Relaxed structures from a DFT study of these cases:
- tricarbonyl(trimethylenemethane)ruthenium adsorbed on dried amorphous SiO2, with strained, exposed Si and 1.4 free OH per nm²
- the reaction O-H* + Ru(tmm)(CO)3 → O-Ru(CO)3(tmm·H)* (Ru(tmm)(CO)3 = tricarbonyl(trimethylenemethane)ruthenium) on dried amorphous SiO2, with strained, exposed Si and 1.4 free OH per nm²
- the reaction Ru(tmm)(CO)3 → Ru(tmm)(CO)2* + CO (Ru(tmm)(CO)3 = tricarbonyl(trimethylenemethane)ruthenium) on dried amorphous SiO2, with strained, exposed Si and 1.4 free OH per nm²

They can include metastable forms and reference structures, such as a clean host or a free molecule. Learned potentials proposed many of the starting structures, and made any amorphous part.

A slab (C6H14O60RuSi29), relaxed in r2SCAN+rVV10 with the first 34 atoms held:
110
Lattice="12.0481 0 0 -0.1842 12.0409 0 0 0 30" pbc="T T F"
H 6.495 8.504 6
H 1.397 2.37 6.221
H 5.891 4.253 6.189
H 11.44 11.547 6.235
O 0.269 11.591 6.618
O 0.771 2.226 6.933
O 8.161 3.645 7.092
H 10.633 4.226 7.212
Si 6.606 3.958 7.436
Si 6.571 8.685 7.449
Si 0.771 0.764 7.654
O 7.192 10.182 7.744
H 2.94 4.14 7.884
Si 9.444 3.98 8.027
O 5.941 2.668 8.148
O 7.549 7.546 8.092
O 5.076 8.57 8.086
O 2.237 0.405 8.21
O 6.488 5.182 8.481
O 9.145 0.083 8.704
O 11.695 0.874 8.784
O 9.067 5.368 8.81
O 3.884 10.753 8.875
O 9.703 2.679 8.951
Si 7.654 6.183 8.968
Si 7.948 10.878 9.001
Si 3.326 0.06 9.346
Si 10.2 1.178 9.301
Si 4.285 9.267 9.312
O 8.806 9.659 9.647
O 2.968 8.441 9.835
O 6.863 11.426 10.101
O 5.329 9.28 10.562
O 2.308 11.819 10.685
Si 2.982 4.293 9.355
O 3.069 5.886 9.525
Si 5.342 2.504 9.633
O 4.483 1.143 9.651
O 4.338 3.698 10.006
O 1.749 3.641 10.207
O 6.598 2.635 10.64
O 7.394 6.4 10.554
Si 2.867 7.042 10.605
O 10.464 1.077 10.87
O 1.41 6.804 11.281
Si 9.111 9.52 11.275
O 9.168 3.245 11.544
O 4.096 7.123 11.67
O 10.535 10.15 11.713
Si 7.072 11.62 11.684
Si 7.733 2.516 11.757
Si 1.369 3.32 11.763
O 9.014 7.99 11.786
O 8.119 0.937 11.869
Si 10.458 2.3 11.922
O 11.809 3.167 11.873
Si 7.735 7.006 12.017
Si 5.051 8.422 11.956
O 7.961 10.338 12.083
Si 2.028 0.29 12.163
O 2.085 1.93 12.229
O 6.455 7.874 12.519
O 0.316 11.896 12.493
O 5.789 11.919 12.639
O 1.781 4.626 12.68
Si 1.208 6.164 12.76
O 4.309 9.39 13.006
Si 11.328 10.754 13.001
O 7.203 2.978 13.183
O 8.056 5.894 13.152
O 10.228 1.604 13.341
O 11.734 6.116 13.332
O 2.826 11.638 13.254
O 0.2 9.538 13.571
O 1.927 7.3 13.703
Si 3.616 10.44 14.02
O 10.229 11.324 14.105
Si 9.321 0.53 14.213
Si 6.257 0.077 14.276
O 7.688 11.723 14.309
Si 1.209 8.591 14.414
Si 7.511 2.65 14.746
Si 8.23 5.69 14.773
Si 11.391 6.296 14.926
O 2.475 9.558 14.862
O 4.854 11.169 14.864
O 6.238 1.575 14.979
O 9.796 6.099 15.104
O 8.806 1.758 15.226
O 7.802 4.172 15.277
O 0.085 7.748 15.364
O 7.257 6.655 15.615
H 7.504 7.578 15.733
O 0.138 5.22 15.839
H 11.825 4.334 15.915
O 8.498 9.277 16.216
O 0.248 11.777 16.374
C 9.613 9.179 16.512
C -0.081 10.692 16.587
Ru 11.373 8.987 17.124
H 11.51 6.314 18.113
H 1.598 7.578 18.09
C 11.016 7.214 18.462
C 1.058 8.446 18.452
H 9.991 7.105 18.793
H 1.658 9.286 18.777
C 11.808 8.264 19.01
C 11.078 9.498 19.194
H 10.049 9.442 19.528
H 11.623 10.376 19.519

A slab (C7H14O61RuSi29), relaxed in r2SCAN+rVV10 with the first 34 atoms held:
112
Lattice="12.0481 0 0 -0.1842 12.0409 0 0 0 30" pbc="T T F"
H 6.495 8.504 6
H 1.397 2.37 6.221
H 5.891 4.253 6.189
H 11.44 11.547 6.236
O 0.269 11.59 6.618
O 0.771 2.226 6.933
O 8.161 3.645 7.092
H 10.634 4.226 7.212
Si 6.606 3.958 7.436
Si 6.571 8.685 7.449
Si 0.771 0.764 7.654
O 7.192 10.182 7.744
H 2.94 4.14 7.884
Si 9.444 3.98 8.027
O 5.941 2.668 8.148
O 7.549 7.546 8.092
O 5.076 8.57 8.086
O 2.237 0.405 8.21
O 6.488 5.182 8.481
O 9.145 0.083 8.704
O 11.695 0.874 8.784
O 9.067 5.368 8.81
O 3.884 10.753 8.875
O 9.703 2.679 8.951
Si 7.654 6.183 8.968
Si 7.948 10.878 9
Si 3.326 0.06 9.346
Si 10.2 1.178 9.301
Si 4.285 9.267 9.312
O 8.806 9.659 9.647
O 2.968 8.441 9.835
O 6.863 11.426 10.101
O 5.329 9.28 10.562
O 2.308 11.819 10.685
Si 3.064 4.289 9.358
O 3.156 5.882 9.515
O 4.48 1.133 9.64
Si 5.377 2.458 9.633
O 4.423 3.688 10.03
O 1.828 3.64 10.197
O 7.371 6.401 10.547
O 6.691 2.382 10.581
Si 2.874 7.029 10.591
O 10.389 1.06 10.876
O 1.405 6.747 11.219
Si 9.116 9.493 11.257
O 9.149 3.203 11.591
O 10.557 10.11 11.613
O 11.819 3.175 11.744
Si 1.385 3.323 11.734
O 4.088 7.118 11.673
Si 7.043 11.569 11.705
Si 7.723 2.483 11.793
O 9.003 7.971 11.777
Si 10.491 2.296 11.923
Si 7.71 7.006 12.01
Si 5.027 8.424 11.96
Si 1.991 0.287 12.149
O 7.965 10.311 12.076
O 8.149 0.876 12.171
O 2.074 1.926 12.214
O 0.266 11.911 12.428
O 6.44 7.888 12.52
O 5.732 11.88 12.602
O 1.759 4.619 12.674
Si 1.161 6.157 12.719
Si 11.27 10.767 12.923
O 4.258 9.379 13.002
O 6.998 3.072 13.071
O 8.025 5.891 13.134
O 2.757 11.615 13.248
O 10.35 1.618 13.348
O 11.686 6.086 13.279
O 1.857 7.33 13.626
O 0.135 9.595 13.571
Si 9.147 0.553 13.939
O 10.05 11.317 13.892
Si 3.527 10.409 14.019
Si 6.165 0.046 14.264
Si 1.105 8.578 14.389
O 7.564 11.655 14.373
Si 7.327 2.701 14.631
H 0.202 2.151 14.704
Si 8.198 5.681 14.754
O 6.088 1.593 14.871
O 8.645 1.813 14.921
Si 11.369 6.295 14.891
O 2.39 9.534 14.855
O 4.763 11.15 14.855
H 1.872 2.894 14.971
O 9.77 6.036 15.081
O 7.646 4.193 15.221
C 1.129 2.163 15.269
O -0.009 7.758 15.308
O 7.254 6.687 15.594
H 7.498 7.613 15.643
H 11.647 0.041 15.829
C 1.581 0.929 15.843
H -0.037 4.308 15.811
O 0.164 5.25 15.789
C 0.548 0.079 16.348
H 3.516 1.741 16.392
C 2.743 1.033 16.665
H 0.644 11.229 16.898
H 3.069 0.162 17.22
Ru 0.877 1.98 17.492
C 11.103 2.554 17.629
O 10.012 2.891 17.688
C 1.691 3.64 18.009
O 2.223 4.605 18.307
C 0.968 1.181 19.228
O 1.038 0.668 20.246
